Relaxed point defects in WCu2Te4 (I-42m)

Each is one defect in a periodic cell, named by the atoms that it adds and removes. Nearby atoms may have rearranged, and its site needn't be the most stable one. Unless it was free, the lattice is the bulk crystal's, which may come from another functional.

Te in place of one W atom (Cu16Te33W7, charge -1, atomic moments summing to 0.7 μB), loosely relaxed in r2SCAN+rVV10:
56
Lattice="-11.4568 0 0 0 -11.4568 0 -5.7284 -5.7284 11.8662" pbc="T T T"
Cu -8.628 -11.454 0.002
W -5.741 -11.452 -0.001
Cu -5.724 -8.593 0.01
Cu -8.589 -5.724 0.009
W -5.727 -5.725 0.002
Cu -2.864 -5.728 0.012
W -0.008 -5.724 0.002
Cu -5.728 -2.865 0.011
Cu -0.002 -2.836 0.002
Te -4.297 -10.045 1.575
Te -9.737 -9.731 1.621
Te -7.156 -7.155 1.592
Te -1.42 -7.165 1.574
Te -10.036 -4.298 1.578
Te -4.296 -4.291 1.597
Te -1.736 -1.732 1.613
Te -7.166 -1.422 1.574
Te -10.053 -12.862 4.345
Te -12.893 -10.025 4.311
Te -4.288 -12.91 4.357
Te -7.152 -10.012 4.394
Te -10.005 -7.17 4.356
Te -4.302 -7.153 4.361
Te -12.899 -4.301 4.394
Te -7.177 -4.279 4.355
Cu -11.461 -14.31 5.938
W -8.615 -14.302 5.914
Cu -8.601 -11.453 5.935
Cu -2.854 -11.462 5.912
Cu -11.453 -8.608 5.909
W -2.858 -8.602 5.911
Cu -8.585 -5.726 5.947
Cu -5.729 -2.872 5.947
W -2.881 -14.333 5.967
W -8.58 -8.575 5.968
Cu -5.722 -8.575 5.964
Cu -14.333 -5.733 5.962
Te -12.895 -12.883 7.521
Te -7.173 -12.89 7.503
Te -10.031 -10.022 7.517
Te -4.281 -10.029 7.503
Te -12.884 -7.18 7.502
Te -7.142 -7.136 7.547
Te -10.03 -4.29 7.503
Te -4.313 -4.31 7.547
Te -7.415 -15.509 10.193
Te -15.478 -7.437 10.211
Te -12.899 -15.753 10.292
Te -15.768 -12.887 10.301
Te -10.038 -12.873 10.293
Te -12.871 -10.038 10.279
Te -7.158 -10.019 10.29
Te -10.033 -7.146 10.294
Te -5.707 -5.746 11.785
Cu -17.181 -14.358 11.865
Cu -8.565 -5.741 11.865

Cu in place of one Te atom (Cu17Te31W8, charge +1), loosely relaxed in r2SCAN+rVV10:
56
Lattice="-11.4568 0 0 0 -11.4568 0 -5.7284 -5.7284 11.8662" pbc="T T T"
W -5.734 -11.434 0.021
Cu -2.847 -11.417 0.036
Cu -5.729 -8.588 0.015
W -11.443 -5.729 0.021
Cu -8.589 -5.726 0.015
W -5.746 -5.732 0.036
Cu -2.852 -5.744 0.039
Cu -11.405 -2.852 0.024
Cu -5.77 -2.845 0.045
Cu -10.103 -10.076 1.467
Te -4.305 -10.019 1.607
Te -7.188 -7.19 1.592
Te -1.364 -7.246 1.567
Te -10.017 -4.311 1.614
Te -4.308 -4.301 1.603
Te -7.251 -1.35 1.571
Te -1.252 -1.265 1.607
Te -12.901 -10.021 4.35
Te -10.027 -7.19 4.315
Te -10.013 -12.89 4.365
Te -4.315 -12.888 4.355
Te -7.175 -10.049 4.355
Te -4.312 -7.157 4.356
Te -12.9 -4.285 4.352
Te -7.158 -4.301 4.382
Cu -5.73 -14.314 5.948
W -2.868 -14.313 5.927
Cu -2.868 -11.457 5.924
Cu -11.46 -8.6 5.924
W -8.612 -8.613 5.919
Cu -5.737 -8.604 5.92
W -2.875 -8.591 5.927
Cu -8.609 -5.745 5.916
Cu -2.865 -5.728 5.928
Cu -11.46 -2.863 5.931
W -8.595 -2.874 5.946
Cu -8.592 -11.464 5.956
Te -12.887 -12.882 7.5
Te -7.168 -12.901 7.533
Te -10.037 -10.031 7.511
Te -4.302 -10.032 7.502
Te -12.894 -7.169 7.503
Te -7.181 -7.186 7.489
Te -10.037 -4.319 7.5
Te -4.285 -4.294 7.505
Te -7.179 -15.778 10.216
Te -15.754 -7.169 10.227
Te -12.878 -15.75 10.276
Te -15.76 -12.886 10.293
Te -10.038 -12.871 10.317
Te -12.885 -10.03 10.304
Te -7.154 -10.012 10.331
Te -10.014 -7.155 10.356
W -5.679 -5.679 11.738
Cu -14.361 -17.106 11.836
Cu -17.133 -14.362 11.831

Cu in place of one Te atom (Cu17Te31W8, charge -1), loosely relaxed in r2SCAN+rVV10:
56
Lattice="-11.4568 0 0 0 -11.4568 0 -5.7284 -5.7284 11.8662" pbc="T T T"
W -5.738 -11.455 0.042
W -11.466 -5.699 0.029
Cu -8.6 -5.729 0.024
Cu -8.677 -11.481 0.08
Cu -5.737 -8.592 0.06
Cu -0.047 -8.65 0.052
W -5.739 -5.719 0.066
Cu -2.853 -5.728 0.071
Cu -5.758 -2.847 0.05
Cu -10.009 -9.976 1.383
Te -1.245 -1.211 1.547
Te -4.264 -10.034 1.591
Te -7.193 -7.173 1.622
Te -1.372 -7.19 1.624
Te -4.294 -4.269 1.621
Te -10.013 -4.244 1.568
Te -7.209 -1.395 1.619
Te -10.017 -12.897 4.33
Te -7.167 -10.032 4.346
Te -10.015 -7.175 4.335
Te -12.909 -4.283 4.348
Te -4.304 -12.882 4.363
Te -12.893 -10.028 4.361
Te -4.298 -7.165 4.369
Te -7.161 -4.312 4.397
Cu -5.73 -14.311 5.95
W -2.869 -14.314 5.934
Cu -14.317 -11.46 5.942
Cu -8.599 -11.465 5.919
W -14.319 -8.594 5.944
Cu -11.455 -8.593 5.922
W -8.594 -8.602 5.935
Cu -5.736 -8.603 5.936
Cu -14.318 -5.727 5.94
Cu -11.461 -2.86 5.918
W -8.609 -2.87 5.941
Cu -8.602 -5.748 5.958
Te -12.885 -12.901 7.522
Te -7.183 -12.894 7.518
Te -10.033 -10.039 7.502
Te -4.295 -10.033 7.516
Te -12.881 -7.167 7.514
Te -7.167 -7.19 7.533
Te -10.052 -4.308 7.508
Te -4.286 -4.289 7.515
Te -7.24 -15.728 10.126
Te -15.758 -7.128 10.146
Te -12.878 -10.033 10.319
Te -7.181 -9.99 10.34
Te -10.043 -7.156 10.333
Te -12.956 -15.744 10.4
Te -15.78 -12.949 10.39
Te -10.034 -12.874 10.364
W -17.095 -17.012 11.73
Cu -8.561 -17.132 11.814
Cu -17.119 -8.514 11.831

Cu in place of one Te atom (Cu17Te31W8, charge -3), loosely relaxed in r2SCAN+rVV10:
56
Lattice="-11.4568 0 0 0 -11.4568 0 -5.7284 -5.7284 11.8662" pbc="T T T"
W -11.466 -5.701 0.038
Cu -8.593 -5.707 0.037
W -5.717 -5.688 0.024
Cu -2.852 -5.715 0.031
Cu -11.443 -2.783 0.016
Cu -5.764 -2.82 0.031
W -5.751 -11.426 0.061
Cu -11.46 -8.651 0.122
Cu -5.707 -8.572 0.053
Cu -8.722 -11.354 0.229
Te -4.267 -10.017 1.615
Te -1.416 -7.163 1.614
Te -7.131 -7.116 1.618
Te -10.022 -4.247 1.589
Te -4.273 -4.237 1.58
Te -7.199 -1.385 1.634
Te -1.301 -1.25 1.63
Cu -10.154 -9.979 1.672
Te -10.002 -7.362 4.185
Te -10.01 -12.853 4.312
Te -12.839 -10.047 4.313
Te -7.206 -10.03 4.27
Te -4.287 -7.187 4.332
Te -12.918 -4.295 4.316
Te -7.162 -4.316 4.347
Te -4.319 -12.879 4.359
Cu -14.283 -11.47 5.896
Cu -8.55 -11.461 5.929
Cu -5.741 -8.654 5.899
W -14.286 -8.612 5.896
Cu -11.437 -8.59 5.932
Cu -8.65 -5.791 5.852
Cu -2.866 -5.735 5.908
W -8.62 -2.879 5.899
Cu -5.737 -2.876 5.934
W -2.877 -2.869 5.908
Cu -11.467 -2.846 5.868
W -8.574 -8.606 5.966
Te -10.07 -4.349 7.429
Te -12.889 -12.916 7.497
Te -7.194 -12.937 7.525
Te -10.019 -10.046 7.521
Te -4.269 -10.049 7.48
Te -12.88 -7.163 7.5
Te -7.106 -7.14 7.485
Te -4.283 -4.307 7.499
Te -7.211 -15.72 10.216
Te -10.023 -12.873 10.329
Te -12.901 -10.008 10.309
Te -7.146 -9.993 10.32
Te -15.744 -7.126 10.253
Te -10.064 -7.106 10.318
Te -15.753 -12.963 10.433
Te -13.007 -15.709 10.462
W -17.084 -17.026 11.838
Cu -8.571 -17.152 11.861

Cu in place of one Te atom (Cu17Te31W8, charge -2, atomic moments summing to 0.8 μB), loosely relaxed in r2SCAN+rVV10:
56
Lattice="-11.4568 0 0 0 -11.4568 0 -5.7284 -5.7284 11.8662" pbc="T T T"
W -11.464 -5.696 0.028
Cu -8.593 -5.711 0.035
W -5.722 -5.694 0.046
Cu -2.848 -5.717 0.039
Cu -5.767 -2.825 0.046
W -5.754 -11.432 0.052
Cu -11.462 -8.654 0.11
Cu -5.723 -8.569 0.065
Cu -8.712 -11.406 0.169
Cu -10.143 -10.045 1.594
Te -4.266 -10.024 1.599
Te -1.387 -7.166 1.616
Te -7.154 -7.126 1.629
Te -10.025 -4.234 1.568
Te -4.269 -4.24 1.589
Te -7.206 -1.378 1.631
Te -1.294 -1.234 1.59
Te -10.025 -12.883 4.318
Te -12.872 -10.056 4.334
Te -7.158 -10.052 4.325
Te -10.008 -7.235 4.272
Te -4.282 -7.177 4.345
Te -12.907 -4.287 4.337
Te -4.3 -12.888 4.359
Te -7.153 -4.314 4.366
Cu -14.313 -11.466 5.934
Cu -8.585 -11.477 5.917
W -14.297 -8.606 5.915
Cu -11.443 -8.611 5.905
W -8.581 -8.615 5.918
Cu -5.728 -8.614 5.913
Cu -8.607 -5.768 5.898
Cu -2.86 -5.731 5.924
Cu -11.461 -2.86 5.905
W -8.612 -2.88 5.917
Cu -5.728 -2.868 5.94
W -2.87 -2.866 5.925
Te -12.886 -12.91 7.511
Te -7.185 -12.92 7.517
Te -10.02 -10.042 7.496
Te -4.284 -10.029 7.504
Te -12.867 -7.172 7.491
Te -7.152 -7.181 7.503
Te -10.053 -4.339 7.469
Te -4.283 -4.303 7.508
Te -7.223 -15.699 10.17
Te -15.744 -7.143 10.207
Te -10.032 -12.869 10.343
Te -12.886 -10.017 10.314
Te -7.158 -9.999 10.311
Te -10.065 -7.121 10.326
Te -12.994 -15.712 10.446
Te -15.758 -12.957 10.42
Cu -8.568 -17.13 11.828
W -17.095 -17.02 11.772
Cu -17.175 -8.511 11.854

Cu in place of one W atom (Cu17Te32W7, charge -5), loosely relaxed in r2SCAN+rVV10:
56
Lattice="-11.4568 0 0 0 -11.4568 0 -5.7284 -5.7284 11.8662" pbc="T T T"
Cu -0.004 -11.447 0.008
Cu -5.73 -8.602 0.013
W -5.73 -5.73 0.038
Cu -2.857 -5.728 0.013
Cu -5.728 -2.856 0.002
Te -4.254 -10.064 1.548
Te -1.396 -7.208 1.545
Te -10.043 -4.241 1.527
Te -7.219 -1.413 1.528
Te -9.95 -9.986 1.647
Te -7.197 -7.191 1.573
Te -4.268 -4.263 1.576
Te -1.468 -1.503 1.654
Te -4.253 -12.907 4.343
Te -12.847 -10.066 4.324
Te -10.008 -7.206 4.345
Te -4.276 -7.183 4.33
Te -7.208 -4.253 4.317
Te -10.094 -12.816 4.359
Te -7.19 -10.013 4.365
Te -12.901 -4.265 4.36
Cu -11.46 -14.315 5.949
W -8.638 -14.276 5.903
Cu -14.318 -11.452 5.94
W -14.29 -8.623 5.894
Cu -11.461 -8.597 5.943
Cu -5.723 -8.592 5.943
Cu -8.595 -5.725 5.922
Cu -2.867 -5.731 5.939
Cu -5.731 -2.87 5.92
Cu -8.595 -11.453 5.954
W -8.567 -8.566 5.977
W -2.891 -2.89 5.973
Te -12.907 -12.909 7.547
Te -7.171 -12.929 7.53
Te -4.267 -9.984 7.541
Te -12.93 -7.185 7.539
Te -7.113 -7.104 7.522
Te -9.992 -4.282 7.529
Te -4.345 -4.339 7.526
Te -10.004 -10.007 7.55
Te -7.201 -15.724 10.178
Te -15.736 -7.186 10.164
Te -12.925 -15.766 10.321
Te -15.782 -12.921 10.317
Te -10.021 -12.896 10.324
Te -12.885 -10.029 10.307
Te -7.151 -9.986 10.324
Te -9.995 -7.137 10.318
Cu -5.722 -8.479 11.844
Cu -14.438 -5.74 11.838
Cu -5.727 -14.439 11.858
Cu -14.33 -11.46 11.863
W -5.731 -11.453 11.86
W -11.463 -5.731 11.86
Cu -8.482 -5.735 11.862

Cu in place of one W atom (Cu17Te32W7, charge -3), loosely relaxed in r2SCAN+rVV10:
56
Lattice="-11.4568 0 0 0 -11.4568 0 -5.7284 -5.7284 11.8662" pbc="T T T"
Cu -8.59 -5.764 0.038
W -11.444 -5.748 0.027
Cu -5.699 -2.871 0.037
W -5.709 -0.014 0.029
Cu -5.728 -8.618 0.05
W -5.722 -5.739 0.063
Cu -2.839 -5.73 0.052
Te -10.341 -10.425 1.548
Te -4.221 -10.063 1.562
Te -7.173 -7.199 1.622
Te -1.39 -7.24 1.558
Te -10.022 -4.278 1.567
Te -4.263 -4.288 1.622
Te -7.174 -1.434 1.571
Te -1.034 -1.112 1.554
Te -12.89 -10.019 4.348
Te -4.308 -7.156 4.342
Te -4.319 -12.877 4.376
Te -10.102 -12.816 4.421
Te -7.196 -10.011 4.37
Te -10.037 -7.142 4.374
Te -12.904 -4.258 4.369
Te -7.214 -4.238 4.382
Cu -2.876 -11.445 5.944
Cu -5.739 -8.584 5.94
W -2.865 -8.594 5.904
Cu -2.876 -5.719 5.932
Cu -11.491 -14.307 5.975
W -8.647 -14.267 5.963
Cu -5.754 -14.294 5.971
W -2.9 -14.318 5.96
Cu -8.606 -11.423 5.971
Cu -11.469 -8.576 5.95
W -8.595 -8.557 5.96
Cu -8.615 -5.703 5.964
Te -4.279 -9.978 7.53
Te -12.943 -7.176 7.53
Te -7.145 -7.127 7.527
Te -4.326 -4.312 7.526
Te -12.931 -12.888 7.554
Te -7.194 -12.876 7.558
Te -10.024 -9.984 7.554
Te -10.037 -4.267 7.554
Te -7.304 -15.612 10.047
Te -15.559 -7.363 10.116
Te -12.872 -10.048 10.341
Te -12.928 -15.781 10.362
Te -15.758 -12.955 10.352
Te -10.025 -12.89 10.358
Te -7.138 -9.985 10.362
Te -9.957 -7.157 10.358
Cu -5.726 -5.736 11.257
Cu -8.455 -17.137 11.813
Cu -5.775 -14.461 11.806
Cu -17.097 -8.519 11.825
Cu -14.392 -5.828 11.819

Cu in place of one W atom (Cu17Te32W7, charge -4, atomic moments summing to 0.7 μB), loosely relaxed in r2SCAN+rVV10:
56
Lattice="-11.4568 0 0 0 -11.4568 0 -5.7284 -5.7284 11.8662" pbc="T T T"
Cu -5.728 -8.602 0.026
W -11.453 -5.731 0.002
Cu -8.595 -5.734 0.003
W -5.728 -5.729 0.031
Cu -2.853 -5.725 0.025
Cu -5.726 -2.862 0.009
W -5.727 -0.005 0.005
Te -1.395 -7.213 1.55
Te -10.033 -4.248 1.532
Te -7.214 -1.42 1.532
Te -10.073 -10.117 1.633
Te -4.246 -10.061 1.556
Te -7.183 -7.181 1.587
Te -4.274 -4.273 1.587
Te -1.34 -1.384 1.642
Te -12.867 -10.044 4.333
Te -4.286 -7.176 4.329
Te -7.205 -4.252 4.339
Te -4.281 -12.894 4.356
Te -10.093 -12.821 4.382
Te -7.19 -10.016 4.36
Te -10.018 -7.178 4.357
Te -12.897 -4.269 4.361
W -8.635 -14.28 5.924
Cu -5.734 -14.32 5.935
Cu -14.32 -11.452 5.941
W -14.303 -8.612 5.899
Cu -11.461 -8.59 5.944
Cu -5.727 -8.593 5.936
Cu -8.595 -5.722 5.936
Cu -2.869 -5.73 5.931
Cu -11.467 -14.318 5.956
Cu -8.592 -11.447 5.957
W -8.576 -8.568 5.963
W -2.89 -2.882 5.961
Te -12.912 -12.906 7.543
Te -7.173 -12.916 7.538
Te -10.008 -10.003 7.545
Te -4.272 -9.986 7.534
Te -12.932 -7.183 7.533
Te -7.124 -7.123 7.522
Te -10.004 -4.285 7.535
Te -4.331 -4.331 7.523
Te -7.237 -15.688 10.153
Te -15.689 -7.232 10.158
Te -12.922 -15.766 10.328
Te -15.77 -12.935 10.325
Te -10.019 -12.894 10.333
Te -12.881 -10.033 10.304
Te -7.149 -9.984 10.33
Te -9.979 -7.148 10.332
Cu -5.742 -5.721 11.724
Cu -5.729 -14.437 11.849
Cu -5.716 -8.493 11.841
Cu -14.424 -5.743 11.832
Cu -8.483 -5.734 11.859

Cu in place of one W atom (Cu17Te32W7, charge -2, atomic moments summing to 0.7 μB), loosely relaxed in r2SCAN+rVV10:
56
Lattice="-11.4568 0 0 0 -11.4568 0 -5.7284 -5.7284 11.8662" pbc="T T T"
Cu -5.716 -8.621 0.041
Cu -8.589 -5.752 0.032
W -11.445 -5.747 0.024
Cu -2.837 -5.739 0.043
Cu -5.709 -2.871 0.032
W -5.711 -0.015 0.029
W -5.719 -5.74 0.053
Te -10.336 -10.406 1.59
Te -4.214 -10.065 1.557
Te -7.166 -7.2 1.602
Te -1.389 -7.247 1.552
Te -10.026 -4.274 1.566
Te -4.26 -4.292 1.605
Te -7.18 -1.436 1.573
Te -1.053 -1.122 1.594
Te -4.313 -7.15 4.343
Te -4.32 -12.878 4.364
Te -10.073 -12.843 4.424
Te -12.906 -10.004 4.352
Te -7.198 -10.012 4.366
Te -10.038 -7.139 4.363
Te -12.902 -4.258 4.365
Te -7.205 -4.249 4.396
W -2.892 -14.308 5.945
Cu -2.879 -11.444 5.933
Cu -11.469 -8.576 5.937
W -8.607 -8.565 5.946
Cu -5.741 -8.587 5.931
W -2.874 -8.584 5.921
Cu -2.871 -5.717 5.924
Cu -11.488 -14.306 5.973
W -8.631 -14.282 5.983
Cu -5.748 -14.289 5.97
Cu -8.606 -11.426 5.971
Cu -8.623 -5.707 5.964
Te -12.927 -12.877 7.541
Te -10.034 -9.989 7.542
Te -4.3 -10.003 7.512
Te -12.915 -7.156 7.512
Te -7.159 -7.145 7.516
Te -10.056 -4.28 7.547
Te -4.306 -4.298 7.516
Te -7.177 -12.856 7.55
Te -7.243 -15.675 10.044
Te -15.628 -7.292 10.117
Te -10.018 -12.895 10.347
Te -12.874 -10.044 10.331
Te -12.936 -15.782 10.371
Te -15.752 -12.958 10.359
Te -7.139 -9.979 10.366
Te -9.956 -7.163 10.364
Cu -5.734 -5.728 11.349
Cu -8.452 -17.136 11.821
Cu -5.775 -14.463 11.814
Cu -17.099 -8.51 11.838
Cu -14.404 -5.829 11.839

W in place of one Te atom (Cu16Te31W9, charge +2, atomic moments summing to 1.7 μB), loosely relaxed in r2SCAN+rVV10:
56
Lattice="-11.4568 0 0 0 -11.4568 0 -5.7284 -5.7284 11.8662" pbc="T T T"
Cu -5.581 -8.488 0.004
W -11.382 -5.639 0.035
W -5.658 -11.374 0.082
Cu -11.403 -2.771 0.241
Cu -2.768 -11.426 0.305
W -11.336 -11.335 1.016
Cu -8.642 -10.79 1.038
Cu -10.729 -8.645 1.067
Te -4.193 -4.214 1.416
Te -7.007 -7.005 1.525
Te -1.523 -7.033 1.461
Te -7.016 -1.498 1.549
Te -4.317 -9.934 1.712
Te -9.932 -4.317 1.671
Te -1.615 -1.655 1.835
W -10.301 -10.28 3.164
Te -7.519 -10.154 3.773
Te -10.191 -7.477 3.788
Te -10.197 -12.99 4.075
Te -12.999 -10.191 4.068
Te -4.324 -7.177 4.215
Te -7.203 -4.33 4.212
Te -4.384 -13.03 4.327
Te -13.011 -4.387 4.36
Cu -8.739 -11.48 5.606
Cu -11.491 -8.746 5.615
W -8.726 -8.702 5.617
Cu -5.812 -8.717 5.615
Cu -8.749 -5.798 5.606
W -2.909 -8.687 5.74
W -8.681 -2.896 5.736
Cu -2.874 -11.562 5.791
Cu -11.553 -2.866 5.816
Cu -2.966 -5.818 5.948
Cu -5.812 -2.975 5.925
W -2.959 -2.962 5.956
Te -7.282 -7.253 7.119
Te -7.328 -12.859 7.29
Te -10.077 -10.09 7.301
Te -4.415 -10.122 7.252
Te -12.877 -7.352 7.311
Te -10.089 -4.386 7.287
Te -12.938 -12.929 7.456
Te -4.389 -4.387 7.565
Te -9.958 -12.834 10.167
Te -12.852 -9.934 10.174
Te -6.896 -9.831 10.24
Te -9.848 -6.907 10.324
Te -13.017 -15.672 10.615
Te -15.696 -13.034 10.614
Te -6.826 -15.494 11.234
Te -15.543 -6.769 11.162
Cu -8.496 -11.304 11.639
W -11.371 -11.362 11.723
Cu -11.333 -8.502 11.699
Cu -14.222 -11.337 11.85

W in place of one Te atom (Cu16Te31W9, charge +4, atomic moments summing to 1.7 μB), loosely relaxed in r2SCAN+rVV10:
56
Lattice="-11.4568 0 0 0 -11.4568 0 -5.7284 -5.7284 11.8662" pbc="T T T"
W -11.378 -5.628 0.005
W -5.661 -11.365 0.058
Cu -2.776 -11.428 0.307
Cu -11.461 -2.759 0.276
Cu -8.659 -10.695 1.208
W -11.364 -11.332 1.258
Cu -10.587 -8.667 1.251
Te -1.513 -7.117 1.376
Te -4.214 -4.244 1.367
Te -7 -6.999 1.478
Te -7.064 -1.494 1.488
Te -4.34 -9.916 1.684
Te -9.942 -4.327 1.652
Te -1.687 -1.684 1.87
W -10.256 -10.262 3.444
Te -7.423 -10.148 3.774
Te -10.149 -7.397 3.782
Te -10.187 -13.029 4.041
Te -13.028 -10.181 4.033
Te -4.345 -7.173 4.209
Te -7.188 -4.377 4.221
Te -4.374 -13.026 4.301
Te -13.008 -4.39 4.334
Cu -8.688 -11.529 5.544
Cu -11.525 -8.69 5.544
W -8.706 -8.701 5.559
Cu -5.795 -8.688 5.667
W -2.92 -8.673 5.73
Cu -8.722 -5.809 5.668
W -8.663 -2.924 5.723
Cu -2.888 -11.553 5.77
Cu -11.548 -2.88 5.796
Cu -2.966 -5.816 5.922
Cu -5.793 -2.988 5.894
W -2.953 -2.963 5.929
Te -10.14 -10.148 7.125
Te -7.334 -7.321 7.18
Te -7.302 -12.874 7.26
Te -4.388 -10.112 7.269
Te -12.874 -7.337 7.285
Te -10.086 -4.372 7.293
Te -12.937 -12.925 7.421
Te -4.376 -4.386 7.536
Te -9.972 -12.839 10.088
Te -12.867 -9.937 10.109
Te -6.9 -9.807 10.237
Te -9.84 -6.897 10.312
Te -13.06 -15.698 10.613
Te -15.734 -13.054 10.594
Te -6.748 -15.435 11.445
Te -15.569 -6.666 11.352
Cu -8.493 -11.342 11.598
W -11.382 -11.366 11.655
Cu -11.368 -8.512 11.658
Cu -11.326 -14.209 11.798
Cu -14.219 -11.341 11.803

W in place of one Te atom (Cu16Te31W9, charge -2), relaxed in r2SCAN+rVV10:
56
Lattice="-11.4568 0 0 0 -11.4568 0 -5.7284 -5.7284 11.8662" pbc="T T T"
Cu -5.614 -8.523 0.03
Cu -8.517 -5.618 0.034
W -5.654 -11.402 0.088
W -11.405 -5.648 0.101
Cu -2.774 -11.466 0.199
Cu -11.448 -2.769 0.177
W -11.293 -11.276 0.854
Cu -8.628 -11.084 0.853
Cu -11.094 -8.595 0.89
Te -4.211 -4.216 1.42
Te -7.008 -7.02 1.568
Te -6.977 -1.497 1.616
Te -4.258 -9.963 1.672
Te -1.502 -6.941 1.656
Te -9.942 -4.246 1.661
Te -1.565 -1.589 1.808
W -10.261 -10.257 2.902
Te -7.571 -10.107 3.811
Te -10.118 -7.557 3.815
Te -10.174 -12.886 4.094
Te -12.891 -10.174 4.09
Te -4.317 -7.175 4.227
Te -7.21 -4.315 4.235
Te -4.357 -13.003 4.348
Te -12.996 -4.347 4.371
Cu -8.691 -11.441 5.688
Cu -11.453 -8.701 5.68
W -8.679 -8.672 5.736
Cu -5.792 -8.689 5.661
W -2.847 -8.687 5.725
Cu -8.713 -5.771 5.682
W -8.692 -2.837 5.737
Cu -2.821 -11.539 5.794
Cu -11.534 -2.81 5.824
Cu -2.959 -5.811 5.941
Cu -5.81 -2.965 5.926
W -2.957 -2.953 5.978
Te -7.219 -7.202 7.22
Te -7.297 -12.857 7.329
Te -4.364 -10.096 7.268
Te -12.865 -7.319 7.338
Te -10.082 -4.343 7.31
Te -10.074 -10.075 7.379
Te -12.949 -12.939 7.495
Te -4.4 -4.397 7.556
Te -9.958 -12.884 10.219
Te -12.885 -9.966 10.206
Te -6.95 -9.913 10.269
Te -9.911 -6.962 10.282
Te -13.024 -15.713 10.616
Te -15.718 -13.051 10.673
Te -6.906 -15.571 10.943
Te -15.614 -6.858 10.904
W -11.383 -11.385 11.745
Cu -8.513 -11.378 11.711
Cu -11.381 -8.517 11.707

W in place of one Te atom (Cu16Te31W9, charge +3, atomic moments summing to 0.9 μB), loosely relaxed in r2SCAN+rVV10:
56
Lattice="-11.4568 0 0 0 -11.4568 0 -5.7284 -5.7284 11.8662" pbc="T T T"
W -11.375 -5.639 0.013
W -5.663 -11.375 0.056
Cu -2.756 -11.423 0.311
Cu -11.438 -2.754 0.279
W -11.337 -11.322 1.213
Cu -8.639 -10.665 1.176
Cu -10.597 -8.634 1.208
Te -1.533 -7.129 1.374
Te -4.183 -4.235 1.388
Te -7.007 -7.017 1.491
Te -7.07 -1.524 1.48
Te -4.327 -9.927 1.686
Te -9.941 -4.321 1.666
Te -1.653 -1.664 1.861
W -10.296 -10.281 3.371
Te -7.467 -10.151 3.751
Te -10.174 -7.428 3.773
Te -10.185 -13.032 4.05
Te -13.039 -10.176 4.048
Te -4.341 -7.151 4.204
Te -7.184 -4.36 4.215
Te -4.389 -13.041 4.31
Te -13.022 -4.386 4.339
Cu -8.698 -11.521 5.554
Cu -11.525 -8.704 5.573
W -8.725 -8.71 5.563
Cu -5.813 -8.691 5.605
Cu -8.737 -5.803 5.623
W -2.936 -8.668 5.729
W -8.665 -2.925 5.725
Cu -2.904 -11.554 5.772
Cu -11.555 -2.878 5.801
Cu -2.973 -5.809 5.937
Cu -5.801 -2.991 5.916
W -2.967 -2.968 5.942
Te -7.325 -7.303 7.135
Te -10.12 -10.135 7.182
Te -4.431 -10.113 7.241
Te -7.315 -12.879 7.275
Te -12.895 -7.344 7.305
Te -10.092 -4.388 7.28
Te -12.946 -12.921 7.427
Te -4.384 -4.386 7.562
Te -9.956 -12.84 10.12
Te -12.855 -9.926 10.147
Te -6.892 -9.801 10.243
Te -9.817 -6.898 10.307
Te -13.052 -15.676 10.61
Te -15.698 -13.048 10.595
Te -6.767 -15.451 11.405
Te -15.524 -6.722 11.357
Cu -8.488 -11.328 11.61
W -11.367 -11.366 11.684
Cu -11.316 -8.505 11.671
Cu -11.315 -14.212 11.813
Cu -14.214 -11.335 11.823

W in place of one Te atom (Cu16Te31W9, charge +1, atomic moments summing to 2.4 μB), loosely relaxed in r2SCAN+rVV10:
56
Lattice="-11.4568 0 0 0 -11.4568 0 -5.7284 -5.7284 11.8662" pbc="T T T"
Cu -5.611 -8.497 0.007
Cu -8.491 -5.613 0.025
W -5.647 -11.383 0.083
W -11.385 -5.634 0.084
Cu -2.769 -11.401 0.222
Cu -11.395 -2.772 0.204
W -11.308 -11.304 0.868
Cu -8.605 -10.974 0.949
Cu -10.973 -8.59 0.983
Te -4.202 -4.196 1.417
Te -6.999 -7.014 1.555
Te -1.517 -6.938 1.591
Te -6.961 -1.501 1.6
Te -4.279 -9.923 1.674
Te -9.914 -4.266 1.67
Te -1.569 -1.584 1.783
W -10.284 -10.279 3.02
Te -7.531 -10.162 3.795
Te -10.166 -7.503 3.797
Te -10.187 -12.977 4.091
Te -12.989 -10.174 4.083
Te -4.336 -7.18 4.239
Te -7.209 -4.336 4.25
Te -4.375 -13.01 4.346
Te -13.001 -4.373 4.369
Cu -8.729 -11.479 5.637
Cu -11.483 -8.728 5.629
W -8.722 -8.71 5.647
Cu -5.808 -8.721 5.647
Cu -8.746 -5.793 5.665
Cu -2.858 -11.553 5.811
W -2.897 -8.684 5.752
Cu -11.546 -2.854 5.831
W -8.685 -2.885 5.757
Cu -2.959 -5.813 5.948
Cu -5.81 -2.963 5.934
W -2.954 -2.954 5.966
Te -7.28 -7.265 7.161
Te -7.322 -12.865 7.321
Te -10.09 -10.093 7.32
Te -4.39 -10.111 7.282
Te -12.874 -7.338 7.327
Te -10.091 -4.364 7.322
Te -12.942 -12.936 7.484
Te -4.388 -4.384 7.562
Te -9.955 -12.848 10.197
Te -12.867 -9.964 10.19
Te -6.9 -9.87 10.254
Te -9.877 -6.933 10.3
Te -13.022 -15.703 10.611
Te -15.701 -13.038 10.664
Te -6.834 -15.54 11.028
Te -15.557 -6.814 11.01
W -11.371 -11.371 11.742
Cu -8.506 -11.311 11.67
Cu -11.363 -8.512 11.692
